Relaxed surfaces of BaNi2P4 (Immm)

Miller indices refer to the conventional cell with roughly a = 6.6 Å, b = 6.4 Å, c = 5.8 Å. A slab's termination, or an adsorbate's site, needn't be the most stable one. Unless it was free, the lattice is the bulk crystal's, which may come from another functional.

A (110) slab (6 Ba, 12 Ni and 24 P atoms), relaxed in r2SCAN:
42
Lattice="5.4403 0 0 -0.7541 9.8197 0 0 0 29.5949" pbc="T T F"
Ba 0.166 0.105 8.252
P 1.832 7.905 9.146
P 2.973 1.933 9.221
P 4.7 3.09 9.169
P 0.064 6.831 9.171
Ni 1.129 2.659 10.243
Ni -0.24 4.921 10.233
Ni 3.668 7.485 10.252
Ni 2.172 9.77 10.267
P 1.123 0.719 11.33
P 3.424 5.584 11.346
P 1.537 4.445 11.391
P 3.94 9.299 11.413
Ba 4.021 2.538 12.469
Ba 0.974 7.473 12.47
P 1.135 0.722 13.599
P 1.561 4.424 13.638
P 3.468 5.613 13.593
P 3.922 9.33 13.664
Ni 2.887 0.207 14.798
Ni 1.428 2.517 14.798
Ni -0.214 5.113 14.797
Ni 3.768 7.423 14.797
P 1.979 8.12 15.931
P 3.187 2.017 16.002
P 5.094 3.206 15.956
P 0.08 6.908 15.996
Ba 0.241 0.156 17.125
Ba 2.634 5.091 17.126
P 3.231 2.046 18.249
P 5.119 3.184 18.204
P 1.961 8.15 18.181
P 0.092 6.911 18.265
Ni 2.987 0.145 19.343
Ni 3.729 7.68 19.328
Ni 1.455 2.709 19.362
Ni 0.085 4.971 19.352
P 1.151 0.799 20.424
P 1.955 4.54 20.426
P 3.683 5.697 20.374
P 4.069 9.545 20.449
Ba 1.048 7.525 21.343

A (110) slab (3 Ba, 6 Ni and 12 P atoms), relaxed in r2SCAN with the first 7 atoms held:
21
Lattice="5.4403 0 0 -2.3431 4.9098 0 0 0 28.4957" pbc="T T F"
Ba 1.408 2.543 12.498
P 4.336 0.696 13.598
P -1.543 4.405 13.65
Ni 2.572 0.23 14.797
Ni 3.997 2.49 14.797
P 0.329 3.225 15.945
P 2.232 2.024 15.997
Ba 5.352 0.056 8.231
P 2.434 1.896 9.092
P 0.621 3.04 9.051
Ni -1.194 2.597 10.239
Ni 0.239 4.869 10.239
P 4.362 0.68 11.336
P -1.529 4.396 11.398
Ba 5.157 0.178 17.104
P 2.215 2.034 18.246
P 0.344 3.215 18.189
Ni 2.33 0.103 19.328
Ni 4.007 2.763 19.328
P 4.182 0.794 20.308
P -1.882 4.619 20.363

A (211) slab (4 Ba, 8 Ni and 16 P atoms), relaxed in r2SCAN:
28
Lattice="5.4403 0 0 0.6544 8.6076 0 0 0 25.0848" pbc="T T F"
P 1.203 7.269 8.112
Ni 1.002 0.723 8.321
P 4.752 1.991 8.609
Ba 2.193 4.226 8.685
P 4.942 6.315 8.833
Ni 3.094 7.476 9.226
P 2.874 0.987 9.271
P 4.744 3.056 10.577
Ni 4.977 5.192 10.751
P 2.827 2.137 11.193
P 3.128 6.404 11.19
Ba 5.964 8.535 11.212
Ni 1.052 3.283 11.873
P 1.283 5.429 11.995
P 3.123 7.635 13.09
Ni 2.699 1.174 13.211
P 0.924 2.32 13.892
Ba 3.882 4.529 13.873
P 1.278 6.66 13.895
Ni 4.869 7.872 14.334
P 4.448 1.401 14.508
P 0.878 3.47 15.813
Ni 1.312 5.588 15.859
P 4.905 6.75 16.251
Ba 1.558 0.231 16.4
P 4.44 2.466 16.476
Ni 2.75 3.734 16.764
P 3.203 5.796 16.973

A (011) slab (8 Ba, 16 Ni and 32 P atoms), relaxed in r2SCAN:
56
Lattice="6.6233 0 0 0 8.6324 0 0 0 32.9858" pbc="T T F"
Ba 0 0.141 8.136
P 3.312 1.144 8.87
P 0 5.491 8.927
Ni 0 3.369 9.36
Ni 3.312 7.692 9.372
P 1.76 2.369 10.005
P 4.863 2.369 10.005
P 1.571 6.639 10.065
P 5.053 6.639 10.065
Ni 0 1.469 10.999
Ni 3.312 5.764 11.033
P 3.312 3.554 11.076
P 0 7.847 11.136
Ba 3.312 0.451 12.207
Ba 0 4.747 12.225
P 0 1.589 13.247
Ni 3.312 3.667 13.325
P 3.312 5.908 13.265
Ni 0 7.986 13.365
P 1.587 2.775 14.33
P 5.036 2.775 14.33
P 1.732 7.087 14.344
P 4.891 7.087 14.344
Ni 3.312 1.875 15.337
Ni 0 6.19 15.338
P 0 3.951 15.417
P 3.312 8.273 15.42
Ba 0 0.831 16.493
Ba 3.312 5.135 16.493
P 3.312 2.015 17.569
Ni 0 4.091 17.649
P 0 6.325 17.566
Ni 3.312 8.408 17.648
P 1.579 7.512 18.642
P 5.044 7.512 18.642
P 1.724 3.191 18.656
P 4.899 3.191 18.656
Ni 3.312 6.612 19.62
P 0 0.058 19.721
Ni 0 2.299 19.661
P 3.312 4.377 19.738
Ba 3.312 1.219 20.761
Ba 0 5.515 20.779
P 0 2.412 21.91
P 3.312 6.752 21.85
Ni 0 0.202 21.953
Ni 3.312 4.497 21.986
P 1.741 7.959 22.921
P 4.882 7.959 22.921
P 1.551 3.597 22.981
P 5.072 3.597 22.981
Ni 3.312 2.597 23.626
Ni 0 6.906 23.613
P 3.312 0.475 24.059
P 0 4.822 24.116
Ba 3.312 5.825 24.85
